Relaxed surfaces of GaTlO4H2 (P21/m)

Miller indices refer to the conventional cell with roughly a = 10.3 Å, b = 3.2 Å, c = 4.7 Å, beta = 91.5°. A slab's termination, or an adsorbate's site, needn't be the most stable one. Unless it was free, the lattice is the bulk crystal's, which may come from another functional.

A (100) slab (2 Ga, 4 H, 8 O and 2 Tl atoms), relaxed in r2SCAN+rVV10:
16
Lattice="3.1683 0 0 0 4.6963 0 0 0 23.4811" pbc="T T F"
O 0.792 1.361 7.086
H 0.792 0.47 7.517
Tl 2.376 2.401 8.217
O 0.792 3.845 8.692
O 2.376 1.131 10.049
Ga 0.792 0.027 10.405
H 2.376 2.52 10.879
O 2.376 3.492 11.137
O 0.792 0.454 12.345
H 0.792 1.425 12.602
Ga 2.376 3.918 13.076
O 0.792 2.814 13.432
O 2.376 0.101 14.789
Tl 0.792 1.545 15.264
H 2.376 3.475 15.964
O 2.376 2.584 16.395

A (011) slab (8 Ga, 16 H, 32 O and 8 Tl atoms), relaxed in r2SCAN+rVV10:
64
Lattice="5.6651 0 0 -0.3113 10.3545 0 0 0 24.6067" pbc="T T F"
O 2.656 7.294 7.273
O 5.035 8.498 7.525
O 1.12 4.238 7.688
Tl 0.759 6.695 7.747
H 3.774 6.222 7.756
H 0.031 9.134 7.889
O 3.956 0.408 8.195
H 1.895 3.851 8.155
O 4.524 5.72 8.224
Ga 3.269 8.83 8.187
H 4.815 0.653 8.604
Tl 5.119 3.36 8.635
O 1.503 9.576 8.719
Ga 2.338 1.018 9.117
O 3.108 2.817 9.137
O 0.528 1.583 9.507
O 0.914 7.091 9.988
O 3.429 8.435 10.056
Tl 4.565 6.593 10.473
H 1.898 6.098 10.611
Ga 1.581 8.802 10.563
O 5.173 4.34 10.712
H 4.617 9.301 10.705
O 2.385 0.46 10.993
O 2.658 5.633 11.109
O -0.217 9.597 11.19
H 0.246 3.906 11.255
Ga 0.476 1.204 11.447
Tl 3.246 3.408 11.367
H 3.201 0.755 11.518
O 1.243 2.899 11.955
O 4.377 1.615 12.109
O 1.675 8.42 12.498
O 4.809 7.136 12.651
H 2.851 9.28 13.089
Tl 2.806 6.627 13.24
Ga -0.089 8.831 13.16
O 0.604 0.437 13.416
H 0.141 6.129 13.351
O 3.394 4.402 13.498
O 3.668 9.575 13.614
H 1.435 0.734 13.902
O 0.879 5.695 13.895
Ga 4.471 1.233 14.043
H 4.154 3.937 13.995
Tl 1.488 3.442 14.134
O 2.624 1.6 14.551
O 5.138 2.944 14.619
O -0.14 8.452 15.1
O 2.944 7.218 15.47
Ga 3.714 9.017 15.49
O 4.55 0.459 15.888
Tl 0.934 6.675 15.971
H 1.237 9.382 16.003
Ga 2.783 1.205 16.42
O 1.529 4.315 16.383
O 2.096 9.627 16.411
H 4.157 6.184 16.451
H 0.356 0.901 16.717
Tl 5.293 3.34 16.86
H 2.278 3.812 16.851
O 4.932 5.797 16.919
O 1.018 1.537 17.082
O 3.396 2.741 17.334

A (100) slab (4 Ga, 8 H, 16 O and 4 Tl atoms), relaxed in r2SCAN+rVV10 with the first 20 atoms held:
32
Lattice="3.1683 0 0 0 4.6963 0 0 0 33.8334" pbc="T T F"
H 2.376 2.532 10.883
O 2.376 3.49 11.151
O 0.792 0.455 12.331
H 0.792 1.414 12.598
Ga 2.376 3.908 13.069
O 0.792 2.819 13.453
O 2.376 0.159 14.734
Tl 0.792 1.534 15.262
H 2.376 3.653 15.838
O 2.376 2.761 16.281
O 0.792 0.809 17.552
H 0.792 4.613 17.995
Tl 2.376 2.035 18.572
O 0.792 3.411 19.1
O 2.376 0.751 20.381
Ga 0.792 4.358 20.764
H 2.376 2.156 21.235
O 2.376 3.114 21.503
O 0.792 0.08 22.683
H 0.792 1.038 22.951
O 0.792 1.364 7.082
H 0.792 0.473 7.514
Tl 2.376 2.401 8.216
O 0.792 3.843 8.697
O 2.376 1.13 10.041
Ga 0.792 0.034 10.403
Ga 2.376 3.536 23.431
O 0.792 2.44 23.793
O 2.376 4.423 25.136
Tl 0.792 1.169 25.618
H 2.376 3.097 26.319
O 2.376 2.206 26.751
